Relaxed structures from a DFT study of B on C's site at the C core of the basal 90° Shockley partial in SiC (P63mc)

They can include metastable forms and reference structures, such as a clean host or a free molecule. Learned potentials proposed many of the starting structures, and made any amorphous part.

The defect in the dipole's cell (BC447Si448, charge -1), relaxed in r2SCAN:
896
Lattice="19.5527 -20.1928 -1.5565 17.7566 20.1928 1.5522 0 0 12.3107" pbc="T T T"
Si 8.964 -2.376 -0.167
C 8.885 -5.511 -0.062
C 17.579 -17.965 -0.014
Si 19.371 -17.342 -0.009
C 19.455 -15.449 -0.01
Si 15.94 -14.795 -0.011
Si 21.245 -14.824 -0.011
C 15.97 -12.906 -0.012
C 21.284 -12.921 -0.013
Si 14.206 -12.275 -0.012
Si 19.513 -12.288 -0.012
Si 24.854 -12.31 -0.019
C 14.205 -10.404 -0.013
C 19.52 -10.396 -0.012
C 24.865 -10.397 -0.014
Si 12.429 -9.791 -0.015
Si 17.742 -9.764 -0.012
Si 23.084 -9.755 -0.012
Si 28.433 -9.76 -0.016
C 12.411 -7.921 -0.02
C 17.72 -7.873 -0.011
C 23.076 -7.844 -0.01
C 28.442 -7.829 -0.009
Si 8.882 -7.354 -0.035
Si 14.169 -7.281 -0.013
Si 19.488 -7.24 -0.01
Si 24.857 -7.198 -0.009
Si 30.235 -7.205 -0.017
C 14.129 -5.409 -0.01
C 19.435 -5.35 -0.009
C 24.829 -5.285 -0.004
C 30.26 -5.287 -0.021
Si 10.64 -4.886 -0.02
Si 5.411 -4.811 -0.02
Si 15.87 -4.745 -0.008
Si 21.199 -4.706 -0.01
Si 32.081 -4.689 -0.011
Si 26.618 -4.618 0.031
C 10.64 -3.068 -0.008
C 5.489 -2.927 -0.017
C 15.772 -2.856 0
C 21.085 -2.811 -0.012
C 32.163 -2.783 -0.016
Si 3.791 -2.238 0.012
Si 13.979 -2.246 -0.005
Si 19.263 -2.197 -0.007
Si 24.64 -2.116 0.012
Si 30.375 -2.107 -0.029
C 13.801 -0.36 0.034
C 19.057 -0.312 -0.004
C 36.01 -0.303 -0.005
C 26.563 -2.684 0.091
C 4.049 -0.346 0.073
Si 5.933 0.24 0.119
Si 11.99 0.239 0.068
Si 27.169 0.537 0.371
Si 9.391 0.199 1.219
C 8.064 -3.038 1.374
Si 25.078 0.534 1.403
C 8.969 2.102 1.426
C 20.231 -17.98 1.533
C 22.12 -15.466 1.53
C 16.807 -15.433 1.527
Si 23.922 -14.852 1.522
Si 18.585 -14.808 1.527
C 13.326 -12.884 1.528
C 18.623 -12.912 1.527
C 23.954 -12.938 1.522
Si 16.857 -12.281 1.526
Si 22.179 -12.295 1.525
C 11.549 -10.413 1.526
C 16.86 -10.399 1.526
C 22.191 -10.394 1.527
C 27.539 -10.406 1.523
Si 9.772 -9.808 1.523
Si 15.084 -9.776 1.526
Si 20.408 -9.761 1.527
Si 25.76 -9.754 1.525
C 9.764 -7.946 1.511
C 15.063 -7.895 1.525
C 20.391 -7.862 1.528
C 25.762 -7.83 1.529
Si 11.529 -7.325 1.524
Si 16.822 -7.255 1.527
Si 22.166 -7.225 1.529
Si 27.549 -7.187 1.535
C 6.254 -5.46 1.517
C 11.508 -5.469 1.528
C 16.771 -5.371 1.53
C 22.118 -5.33 1.53
C 27.556 -5.267 1.547
Si 8.028 -4.88 1.46
Si 13.237 -4.782 1.525
Si 18.524 -4.725 1.53
Si 23.891 -4.676 1.533
Si 29.384 -4.655 1.533
C 2.887 -2.872 1.542
C 13.162 -2.893 1.537
C 18.412 -2.832 1.533
C 23.775 -2.781 1.535
C 29.454 -2.758 1.533
Si 6.373 -2.36 1.53
Si 11.385 -2.298 1.512
Si 16.607 -2.214 1.539
Si 21.937 -2.175 1.532
Si 33.118 -2.173 1.527
C 21.693 -0.293 1.529
C 33.36 -0.28 1.501
Si 19.893 0.328 1.539
Si 35.162 0.336 1.524
Si 29.926 0.394 1.524
C 19.725 2.221 1.541
Si 5.186 2.794 1.545
Si 10.757 2.764 1.519
Si 16.153 2.822 1.545
Si 21.468 2.864 1.539
Si 31.858 2.894 1.544
C 5.25 4.698 1.536
C 10.687 4.671 1.535
C 16.07 4.716 1.542
C 21.397 4.749 1.545
C 31.921 4.779 1.543
Si 7.059 5.307 1.51
Si 12.47 5.318 1.538
Si 17.838 5.356 1.542
Si 28.426 5.457 1.548
C 7.078 7.232 1.528
C 12.445 7.232 1.541
C 17.799 7.252 1.543
C 23.119 7.281 1.547
C 28.426 7.32 1.542
Si 10.655 7.855 1.538
Si 16.014 7.872 1.543
Si 21.342 7.887 1.544
Si 26.651 7.914 1.548
C 10.658 9.776 1.542
C 16.008 9.767 1.544
C 21.329 9.764 1.542
C 26.643 9.773 1.538
Si 14.23 10.404 1.544
Si 19.558 10.396 1.543
Si 24.867 10.382 1.54
C 24.864 12.247 1.535
C 14.252 12.311 1.547
C 19.572 12.287 1.545
Si 16.041 12.93 1.547
Si 21.348 12.899 1.542
C 16.096 14.825 1.549
C 21.389 14.78 1.543
Si 17.893 15.45 1.55
Si 27.661 -2.093 1.607
C 11.15 -0.411 1.609
C 1.342 -0.317 1.552
C 16.399 -0.329 1.561
Si 3.152 0.302 1.569
Si 14.572 0.287 1.581
C 3.353 2.194 1.552
C 14.387 2.183 1.551
C 30.083 2.288 1.558
C 24.911 2.385 1.551
Si 26.662 2.99 1.602
C 26.665 4.845 1.573
Si 23.147 5.403 1.551
C 18.004 17.346 1.556
Si 16.257 17.995 1.552
C 28.156 -0.24 1.737
C 6.741 -0.525 1.762
C 8.269 -0.527 2.493
Si 8.806 -2.358 2.909
Si 8.883 -7.341 3.046
C 8.878 -5.485 3.022
Si 10.617 -4.829 3.045
Si 24.682 -2.12 3.044
C 24.411 -0.237 3
C 30.82 -0.249 3.015
Si 22.553 0.36 3.048
Si 7.948 2.72 2.974
C 7.954 4.646 3.03
C 17.574 -17.964 3.066
Si 19.367 -17.341 3.069
C 19.452 -15.448 3.067
Si 15.95 -14.782 3.067
Si 21.242 -14.823 3.066
C 15.977 -12.898 3.067
C 21.282 -12.92 3.065
Si 14.208 -12.277 3.068
Si 19.511 -12.287 3.066
Si 24.856 -12.312 3.059
C 14.207 -10.406 3.066
C 19.52 -10.396 3.066
C 24.866 -10.398 3.064
Si 12.432 -9.795 3.063
Si 17.741 -9.766 3.066
Si 23.084 -9.756 3.066
Si 28.433 -9.759 3.065
C 12.418 -7.93 3.058
C 17.719 -7.874 3.066
C 23.076 -7.844 3.067
C 28.442 -7.829 3.074
Si 14.171 -7.281 3.061
Si 19.487 -7.241 3.067
Si 24.858 -7.199 3.068
Si 30.235 -7.205 3.076
C 14.131 -5.406 3.061
C 19.434 -5.352 3.069
C 24.831 -5.289 3.069
C 30.262 -5.287 3.084
Si 5.41 -4.818 3.066
Si 15.871 -4.744 3.068
Si 21.198 -4.708 3.069
Si 32.088 -4.696 3.074
Si 26.621 -4.62 3.075
C 5.492 -2.942 3.076
C 10.573 -2.938 3.051
C 15.769 -2.852 3.075
C 21.08 -2.816 3.07
C 32.182 -2.801 3.079
C 26.572 -2.688 3.078
Si 3.785 -2.248 3.082
Si 13.974 -2.243 3.079
Si 19.261 -2.198 3.073
Si 30.413 -2.111 3.07
C 13.703 -0.362 3.139
C 3.97 -0.35 3.111
C 19.05 -0.314 3.073
C 36 -0.302 3.075
Si 5.767 0.239 3.149
Si 0.504 0.321 3.094
Si 17.249 0.312 3.085
Si 32.563 0.361 3.052
C 6.069 2.132 3.07
C 11.665 2.126 3.089
C 17.073 2.206 3.081
C 22.355 2.246 3.08
C 32.71 2.255 3.076
C 27.527 2.376 3.148
Si 2.489 2.83 3.093
Si 13.453 2.783 3.088
Si 18.825 2.844 3.078
Si 24.07 2.929 3.101
Si 34.486 2.871 3.076
Si 29.277 2.998 3.093
C 13.378 4.685 3.08
C 18.742 4.732 3.08
C 24.031 4.8 3.1
C 29.3 4.849 3.082
Si 9.759 5.283 3.066
Si 15.157 5.336 3.081
Si 20.5 5.374 3.082
Si 25.783 5.444 3.107
Si 31.07 5.436 3.081
C 9.758 7.214 3.076
C 15.123 7.242 3.082
C 20.464 7.262 3.082
C 25.77 7.309 3.091
Si 7.978 7.864 3.07
Si 13.333 7.862 3.081
Si 18.684 7.879 3.081
Si 23.994 7.903 3.086
Si 29.31 7.918 3.082
C 13.333 9.77 3.083
C 18.673 9.766 3.082
C 23.983 9.768 3.08
Si 11.554 10.421 3.081
Si 16.899 10.4 3.083
Si 22.211 10.39 3.081
C 11.569 12.346 3.085
C 16.919 12.299 3.085
C 22.216 12.268 3.081
Si 18.7 12.919 3.084
Si 23.99 12.867 3.074
Si 13.367 12.952 3.084
C 18.753 14.808 3.087
C 13.412 14.853 3.085
Si 20.54 15.428 3.085
Si 15.223 15.468 3.087
C 15.328 17.366 3.089
Si 18.912 17.979 3.095
Si 11.816 0.221 3.187
Si 27.876 0.564 3.443
Si 8.335 0.21 4.299
C 8.055 -3.01 4.501
Si 29.97 0.54 4.472
C 8.795 2.083 4.508
C 20.23 -17.978 4.607
Si 22.038 -17.359 4.611
C 22.119 -15.463 4.604
C 16.805 -15.435 4.606
Si 18.584 -14.809 4.607
Si 23.921 -14.849 4.598
C 13.323 -12.891 4.606
C 18.623 -12.913 4.606
C 23.953 -12.937 4.597
Si 16.857 -12.281 4.606
Si 22.179 -12.295 4.602
C 11.55 -10.414 4.602
C 16.86 -10.398 4.606
C 22.191 -10.394 4.604
C 27.538 -10.407 4.6
Si 9.773 -9.809 4.598
Si 15.084 -9.774 4.604
Si 20.409 -9.76 4.605
Si 25.76 -9.753 4.603
C 9.766 -7.949 4.584
C 15.062 -7.891 4.602
C 20.393 -7.86 4.606
C 25.76 -7.829 4.608
Si 11.528 -7.322 4.588
Si 16.822 -7.254 4.605
Si 22.169 -7.222 4.607
Si 27.544 -7.178 4.613
C 6.257 -5.464 4.598
C 11.507 -5.461 4.579
C 16.771 -5.371 4.607
C 22.125 -5.325 4.608
C 27.534 -5.243 4.625
Si 8.022 -4.868 4.558
Si 13.246 -4.795 4.6
Si 18.524 -4.725 4.608
Si 23.902 -4.669 4.606
Si 29.339 -4.604 4.609
C 2.889 -2.866 4.623
C 13.181 -2.917 4.609
C 18.411 -2.833 4.611
C 23.809 -2.766 4.598
C 29.337 -2.63 4.605
Si 11.411 -2.361 4.619
Si 6.377 -2.299 4.612
Si 16.608 -2.215 4.614
Si 21.949 -2.173 4.602
Si 33.128 -2.174 4.609
C 1.358 -0.317 4.641
C 16.41 -0.329 4.622
C 21.695 -0.293 4.579
C 33.36 -0.282 4.607
Si 14.597 0.288 4.637
Si 19.893 0.328 4.601
Si 35.159 0.337 4.617
Si 25.118 0.386 4.599
C 3.367 2.189 4.636
C 14.401 2.183 4.622
C 19.722 2.221 4.616
C 24.958 2.284 4.632
C 30.141 2.39 4.621
Si 10.686 2.685 4.599
Si 5.205 2.78 4.629
Si 16.161 2.825 4.62
Si 21.462 2.865 4.617
Si 31.892 2.936 4.617
C 10.654 4.625 4.61
C 5.256 4.688 4.617
C 16.074 4.716 4.619
C 21.394 4.751 4.621
C 26.663 4.832 4.649
C 31.941 4.808 4.619
Si 7.065 5.295 4.59
Si 12.452 5.297 4.616
Si 17.84 5.357 4.62
Si 23.14 5.416 4.627
Si 28.426 5.446 4.631
C 7.08 7.225 4.605
C 12.436 7.22 4.618
C 17.8 7.253 4.62
C 23.115 7.289 4.624
C 28.426 7.313 4.623
Si 10.652 7.857 4.615
Si 16.014 7.871 4.62
Si 21.34 7.89 4.622
Si 26.651 7.913 4.626
C 10.658 9.777 4.619
C 16.008 9.767 4.621
C 21.327 9.766 4.62
C 26.643 9.772 4.616
Si 14.23 10.406 4.621
Si 19.557 10.397 4.621
Si 24.869 10.384 4.617
C 14.251 12.314 4.623
C 19.571 12.286 4.623
C 24.867 12.252 4.612
Si 16.041 12.931 4.623
Si 21.347 12.898 4.62
C 16.095 14.826 4.626
C 21.387 14.778 4.622
Si 17.892 15.452 4.627
C 18.003 17.35 4.633
Si 16.253 17.995 4.63
Si 27.379 -2.064 4.674
C 6.586 -0.403 4.695
Si 3.18 0.297 4.668
Si 26.669 2.972 4.675
C 11.022 -0.533 4.828
C 26.894 -0.233 4.799
C 9.48 -0.556 5.514
Si 8.976 -2.387 5.973
C 17.579 -17.965 6.142
Si 19.371 -17.342 6.147
C 19.455 -15.449 6.145
Si 15.94 -14.795 6.144
Si 21.245 -14.824 6.145
C 15.971 -12.906 6.144
C 21.284 -12.921 6.143
Si 14.206 -12.275 6.143
Si 19.513 -12.288 6.144
Si 24.854 -12.31 6.136
C 14.205 -10.404 6.142
C 19.52 -10.396 6.144
C 24.865 -10.397 6.141
Si 12.429 -9.792 6.14
Si 17.742 -9.764 6.144
Si 23.084 -9.755 6.143
Si 28.433 -9.76 6.14
C 12.413 -7.922 6.133
C 17.72 -7.873 6.144
C 23.076 -7.844 6.146
C 28.442 -7.829 6.147
Si 8.884 -7.354 6.121
Si 14.17 -7.281 6.141
Si 19.488 -7.24 6.145
Si 24.857 -7.198 6.147
Si 30.235 -7.205 6.139
C 8.89 -5.507 6.093
C 14.129 -5.406 6.143
C 19.436 -5.351 6.146
C 30.26 -5.287 6.135
Si 10.645 -4.887 6.134
Si 5.41 -4.812 6.136
Si 15.872 -4.746 6.147
Si 21.2 -4.706 6.146
Si 32.081 -4.689 6.144
C 10.654 -3.059 6.14
C 5.488 -2.927 6.139
C 21.086 -2.811 6.143
C 32.163 -2.783 6.139
Si 19.264 -2.197 6.148
Si 30.375 -2.108 6.127
C 24.234 -0.262 6.103
C 36.009 -0.303 6.149
C 30.642 -0.216 6.079
Si 22.489 0.35 6.129
Si 32.497 0.371 6.125
C 11.691 2.126 6.136
Si 7.958 2.721 6.096
C 7.958 4.647 6.127
Si 9.76 5.287 6.144
Si 7.978 7.864 6.147
C 24.829 -5.285 6.152
Si 26.618 -4.618 6.186
C 15.774 -2.856 6.153
C 26.564 -2.684 6.247
Si 13.985 -2.251 6.156
Si 3.79 -2.238 6.168
Si 24.641 -2.116 6.167
C 13.79 -0.364 6.177
C 4.051 -0.346 6.228
C 19.059 -0.312 6.151
Si 11.991 0.227 6.213
Si 0.498 0.323 6.167
Si 17.242 0.311 6.165
C 6.099 2.141 6.186
C 17.071 2.205 6.161
C 22.346 2.245 6.151
C 32.698 2.256 6.155
C 27.515 2.353 6.227
Si 13.465 2.794 6.152
Si 18.825 2.841 6.158
Si 24.065 2.933 6.154
Si 29.268 2.946 6.176
Si 34.482 2.868 6.158
C 13.383 4.692 6.155
C 18.742 4.73 6.159
C 24.028 4.802 6.159
C 29.294 4.818 6.168
Si 15.16 5.339 6.156
Si 20.501 5.372 6.16
Si 25.782 5.441 6.181
Si 31.064 5.424 6.159
C 9.758 7.217 6.151
C 15.125 7.243 6.158
C 20.464 7.262 6.161
C 25.769 7.308 6.167
Si 13.334 7.861 6.156
Si 18.683 7.878 6.16
Si 23.994 7.902 6.163
Si 29.31 7.919 6.159
C 13.334 9.768 6.158
C 18.672 9.766 6.16
C 23.983 9.768 6.157
Si 11.556 10.416 6.159
Si 16.899 10.4 6.16
Si 22.212 10.39 6.159
C 11.575 12.334 6.163
C 16.919 12.299 6.162
C 22.217 12.268 6.158
Si 13.369 12.949 6.164
Si 18.7 12.919 6.162
Si 23.992 12.865 6.153
C 13.417 14.849 6.167
C 18.753 14.809 6.164
Si 20.54 15.43 6.164
Si 15.225 15.467 6.166
C 15.334 17.365 6.169
Si 18.913 17.98 6.176
Si 5.934 0.242 6.285
Si 27.169 0.536 6.526
Si 9.415 0.199 7.365
C 8.071 -3.029 7.521
Si 8.031 -4.877 7.615
Si 25.078 0.534 7.559
C 8.973 2.097 7.572
C 20.231 -17.98 7.689
C 22.12 -15.466 7.685
C 16.807 -15.433 7.682
Si 23.922 -14.852 7.678
Si 18.585 -14.808 7.683
C 13.326 -12.884 7.683
C 18.623 -12.912 7.682
C 23.954 -12.938 7.677
Si 16.857 -12.281 7.682
Si 22.179 -12.295 7.681
C 11.549 -10.414 7.68
C 16.86 -10.399 7.681
C 22.191 -10.394 7.682
C 27.54 -10.406 7.678
Si 9.772 -9.809 7.679
Si 15.084 -9.776 7.681
Si 20.408 -9.761 7.683
Si 25.761 -9.754 7.68
C 9.764 -7.947 7.666
C 15.063 -7.895 7.679
C 20.391 -7.862 7.684
C 25.762 -7.831 7.685
Si 11.531 -7.329 7.678
Si 16.822 -7.255 7.683
Si 22.166 -7.225 7.684
Si 27.549 -7.187 7.69
C 6.256 -5.458 7.671
C 11.511 -5.475 7.678
C 16.772 -5.371 7.685
C 22.118 -5.33 7.686
C 27.556 -5.267 7.702
Si 13.239 -4.785 7.683
Si 18.524 -4.725 7.686
Si 23.891 -4.676 7.689
Si 29.384 -4.655 7.688
C 2.886 -2.872 7.697
C 13.168 -2.897 7.693
C 18.412 -2.833 7.688
C 23.775 -2.781 7.691
C 29.454 -2.758 7.689
Si 6.376 -2.358 7.684
Si 11.393 -2.308 7.679
Si 16.607 -2.215 7.695
Si 21.937 -2.175 7.688
Si 33.117 -2.173 7.683
C 11.167 -0.418 7.717
C 1.339 -0.317 7.705
C 16.396 -0.33 7.709
C 21.693 -0.293 7.685
C 33.36 -0.28 7.656
Si 3.148 0.303 7.722
Si 14.568 0.285 7.739
Si 19.892 0.328 7.695
Si 35.162 0.336 7.68
Si 29.926 0.394 7.68
C 3.352 2.195 7.706
C 14.386 2.182 7.701
C 19.725 2.221 7.697
C 30.083 2.287 7.713
C 24.911 2.385 7.707
Si 5.184 2.797 7.701
Si 10.76 2.765 7.668
Si 16.152 2.822 7.699
Si 21.468 2.864 7.695
Si 31.858 2.894 7.699
C 5.249 4.699 7.691
C 10.687 4.671 7.681
C 16.07 4.715 7.697
C 21.397 4.749 7.7
C 26.665 4.845 7.729
C 31.921 4.779 7.698
Si 7.06 5.306 7.666
Si 12.47 5.319 7.695
Si 17.838 5.355 7.697
Si 23.147 5.403 7.706
Si 28.426 5.457 7.703
C 7.078 7.231 7.683
C 12.445 7.232 7.695
C 17.799 7.252 7.698
C 23.119 7.281 7.702
C 28.426 7.32 7.697
Si 10.655 7.855 7.693
Si 16.014 7.871 7.698
Si 21.342 7.887 7.699
Si 26.651 7.914 7.703
C 10.658 9.776 7.697
C 16.008 9.767 7.699
C 21.329 9.764 7.698
C 26.644 9.773 7.693
Si 14.23 10.403 7.699
Si 19.558 10.396 7.699
Si 24.868 10.382 7.695
C 24.866 12.248 7.691
C 14.252 12.311 7.702
C 19.572 12.287 7.7
Si 16.041 12.93 7.702
Si 21.348 12.899 7.698
C 16.096 14.825 7.705
C 21.389 14.78 7.699
Si 17.892 15.45 7.705
C 18.003 17.346 7.711
Si 16.256 17.995 7.708
Si 27.661 -2.093 7.763
Si 26.662 2.99 7.757
C 6.748 -0.524 7.916
C 28.156 -0.24 7.893
C 8.283 -0.528 8.64
Si 8.82 -2.361 9.065
Si 7.95 2.711 9.133
C 17.574 -17.964 9.221
Si 19.368 -17.341 9.225
C 19.453 -15.448 9.223
Si 15.95 -14.782 9.222
Si 21.243 -14.823 9.222
C 15.977 -12.898 9.222
C 21.282 -12.92 9.22
Si 14.209 -12.277 9.223
Si 19.511 -12.288 9.221
Si 24.857 -12.312 9.214
C 14.207 -10.406 9.221
C 19.52 -10.396 9.222
C 24.867 -10.398 9.219
Si 12.432 -9.796 9.219
Si 17.741 -9.766 9.222
Si 23.085 -9.756 9.221
Si 28.433 -9.759 9.22
C 12.418 -7.931 9.213
C 17.719 -7.874 9.222
C 23.076 -7.845 9.223
C 28.442 -7.829 9.229
Si 8.881 -7.342 9.201
Si 14.171 -7.283 9.216
Si 19.487 -7.241 9.223
Si 24.858 -7.199 9.223
Si 30.235 -7.205 9.231
C 8.875 -5.489 9.176
C 14.132 -5.411 9.216
C 19.434 -5.352 9.225
C 24.831 -5.289 9.224
C 30.262 -5.287 9.239
Si 5.41 -4.817 9.221
Si 10.617 -4.841 9.196
Si 15.87 -4.744 9.224
Si 21.197 -4.708 9.225
Si 32.088 -4.696 9.23
Si 26.621 -4.62 9.231
C 10.575 -2.972 9.19
C 5.493 -2.942 9.228
C 15.769 -2.853 9.23
C 21.079 -2.816 9.225
C 32.182 -2.802 9.234
C 26.571 -2.688 9.234
Si 3.785 -2.247 9.235
Si 13.972 -2.241 9.241
Si 19.26 -2.198 9.228
Si 24.681 -2.12 9.199
Si 30.413 -2.111 9.225
C 19.047 -0.314 9.227
C 35.999 -0.302 9.231
C 24.41 -0.238 9.156
C 30.82 -0.249 9.17
Si 0.503 0.321 9.249
Si 17.243 0.311 9.24
Si 22.553 0.359 9.204
Si 32.564 0.361 9.207
C 6.068 2.132 9.222
C 11.673 2.152 9.216
C 17.07 2.206 9.236
C 22.355 2.246 9.236
C 32.71 2.255 9.232
Si 2.489 2.83 9.249
Si 13.45 2.788 9.238
Si 18.822 2.843 9.234
Si 34.486 2.871 9.232
Si 29.277 2.998 9.248
C 7.956 4.641 9.183
C 13.383 4.692 9.235
C 18.742 4.731 9.235
C 29.3 4.849 9.238
Si 9.762 5.278 9.222
Si 15.158 5.339 9.237
Si 20.5 5.373 9.237
Si 31.07 5.436 9.237
C 9.759 7.212 9.23
C 15.125 7.244 9.237
C 20.464 7.262 9.238
C 25.77 7.309 9.246
Si 7.979 7.863 9.226
Si 13.334 7.862 9.237
Si 18.683 7.878 9.237
Si 23.994 7.903 9.241
Si 29.31 7.918 9.237
C 13.333 9.77 9.238
C 18.673 9.766 9.237
C 23.983 9.768 9.235
Si 11.554 10.42 9.237
Si 16.899 10.4 9.238
Si 22.212 10.39 9.236
C 11.569 12.346 9.24
C 16.919 12.299 9.24
C 22.217 12.269 9.236
Si 18.7 12.919 9.24
Si 23.991 12.868 9.229
Si 13.367 12.952 9.239
C 18.753 14.808 9.242
C 13.412 14.853 9.241
Si 20.54 15.428 9.24
Si 15.222 15.468 9.243
C 15.328 17.366 9.244
C 13.706 -0.361 9.285
C 3.963 -0.35 9.26
Si 5.759 0.24 9.298
Si 11.793 0.231 9.335
C 27.527 2.376 9.304
Si 24.07 2.929 9.256
C 24.031 4.8 9.256
Si 25.782 5.444 9.262
Si 18.911 17.98 9.25
Si 27.876 0.564 9.599
Si 8.334 0.201 10.48
Si 29.97 0.54 10.628
C 9.765 -7.95 10.739
Si 11.528 -7.323 10.744
C 11.506 -5.465 10.735
Si 8.023 -4.864 10.712
C 8.057 -3.005 10.655
C 21.693 -0.293 10.734
C 8.797 2.079 10.666
Si 7.068 5.292 10.745
C 20.23 -17.978 10.763
Si 22.04 -17.36 10.766
C 22.12 -15.464 10.759
C 16.805 -15.435 10.761
Si 23.922 -14.851 10.753
Si 18.585 -14.81 10.762
C 13.323 -12.891 10.762
C 18.623 -12.913 10.761
C 23.954 -12.938 10.753
Si 16.857 -12.281 10.762
Si 22.179 -12.295 10.758
C 11.55 -10.414 10.758
C 16.86 -10.398 10.761
C 22.191 -10.394 10.76
C 27.539 -10.408 10.755
Si 9.773 -9.81 10.754
Si 15.083 -9.774 10.759
Si 20.409 -9.76 10.76
Si 25.761 -9.754 10.758
C 15.061 -7.892 10.758
C 20.392 -7.86 10.761
C 25.76 -7.829 10.763
Si 16.821 -7.254 10.761
Si 22.169 -7.222 10.762
Si 27.544 -7.178 10.768
C 6.257 -5.463 10.753
C 16.77 -5.371 10.763
C 22.125 -5.325 10.763
C 27.534 -5.243 10.781
Si 13.245 -4.797 10.756
Si 18.522 -4.725 10.764
Si 23.902 -4.669 10.762
Si 29.339 -4.604 10.765
C 2.89 -2.865 10.777
C 13.185 -2.93 10.764
C 18.41 -2.833 10.767
C 23.809 -2.766 10.754
C 29.337 -2.63 10.761
Si 11.407 -2.358 10.767
Si 6.376 -2.294 10.762
Si 16.605 -2.215 10.77
Si 21.948 -2.173 10.757
Si 33.128 -2.174 10.765
Si 27.379 -2.064 10.829
C 6.561 -0.401 10.83
C 1.357 -0.317 10.796
C 16.406 -0.329 10.777
C 33.36 -0.282 10.762
Si 3.181 0.296 10.822
Si 14.584 0.288 10.792
Si 19.89 0.328 10.756
Si 35.159 0.337 10.773
Si 25.118 0.386 10.755
C 3.368 2.188 10.79
C 14.394 2.186 10.777
C 19.72 2.22 10.771
C 24.958 2.284 10.788
C 30.141 2.39 10.777
Si 10.696 2.669 10.752
Si 5.207 2.779 10.784
Si 16.155 2.824 10.775
Si 21.461 2.864 10.772
Si 31.892 2.936 10.773
Si 26.668 2.972 10.831
C 10.657 4.622 10.765
C 5.257 4.687 10.772
C 16.074 4.717 10.774
C 21.394 4.75 10.776
C 26.663 4.832 10.804
C 31.941 4.808 10.774
Si 12.453 5.297 10.771
Si 17.84 5.356 10.775
Si 23.14 5.415 10.782
Si 28.426 5.446 10.786
C 7.081 7.223 10.76
C 12.437 7.221 10.773
C 17.801 7.253 10.776
C 23.115 7.289 10.779
C 28.426 7.313 10.778
Si 10.653 7.855 10.77
Si 16.015 7.873 10.775
Si 21.34 7.89 10.777
Si 26.651 7.913 10.781
C 10.658 9.776 10.774
C 16.008 9.768 10.776
C 21.327 9.766 10.775
C 26.643 9.771 10.771
Si 14.23 10.406 10.776
Si 19.557 10.397 10.776
Si 24.868 10.383 10.773
C 14.251 12.314 10.778
C 19.571 12.287 10.778
C 24.865 12.251 10.767
Si 16.041 12.931 10.779
Si 21.347 12.898 10.776
C 16.095 14.826 10.781
C 21.388 14.778 10.777
Si 17.892 15.452 10.782
C 18.002 17.35 10.788
Si 16.253 17.995 10.785
B 10.901 -0.49 10.972
C 26.894 -0.233 10.954
C 9.362 -0.555 11.771
C 30.642 -0.216 12.235
C 24.233 -0.261 12.258
Si 0.5 0.322 12.323
Si 17.238 0.311 12.32
Si 22.489 0.35 12.284
Si 32.497 0.371 12.28
C 6.1 2.139 12.341
C 11.698 2.154 12.315
C 17.068 2.205 12.317
C 22.346 2.245 12.306
C 32.699 2.256 12.311
Si 7.961 2.719 12.251
Si 13.463 2.801 12.312
Si 18.822 2.84 12.313
Si 24.065 2.933 12.31
Si 29.268 2.946 12.331
Si 34.482 2.867 12.313
C 7.959 4.647 12.283
C 13.388 4.699 12.311
C 18.742 4.73 12.314
C 24.028 4.801 12.314
C 29.294 4.818 12.324
Si 9.763 5.282 12.299
Si 15.161 5.342 12.311
Si 20.5 5.372 12.316
Si 25.782 5.441 12.336
Si 31.064 5.424 12.315
C 9.759 7.215 12.308
C 15.126 7.245 12.313
C 20.464 7.262 12.316
C 25.769 7.307 12.322
Si 7.979 7.863 12.302
Si 13.335 7.861 12.311
Si 18.683 7.878 12.315
Si 23.994 7.902 12.318
Si 29.31 7.919 12.315
C 13.335 9.768 12.313
C 18.673 9.766 12.315
C 23.983 9.767 12.312
Si 11.556 10.416 12.314
Si 16.899 10.4 12.316
Si 22.212 10.39 12.314
C 11.575 12.334 12.318
C 16.919 12.299 12.318
C 22.217 12.269 12.313
Si 13.369 12.949 12.319
Si 18.7 12.919 12.317
Si 23.992 12.866 12.308
C 13.418 14.849 12.323
C 18.753 14.809 12.32
Si 20.541 15.431 12.319
Si 15.225 15.467 12.322
C 15.334 17.365 12.325
Si 18.914 17.98 12.33
C 27.515 2.353 12.382
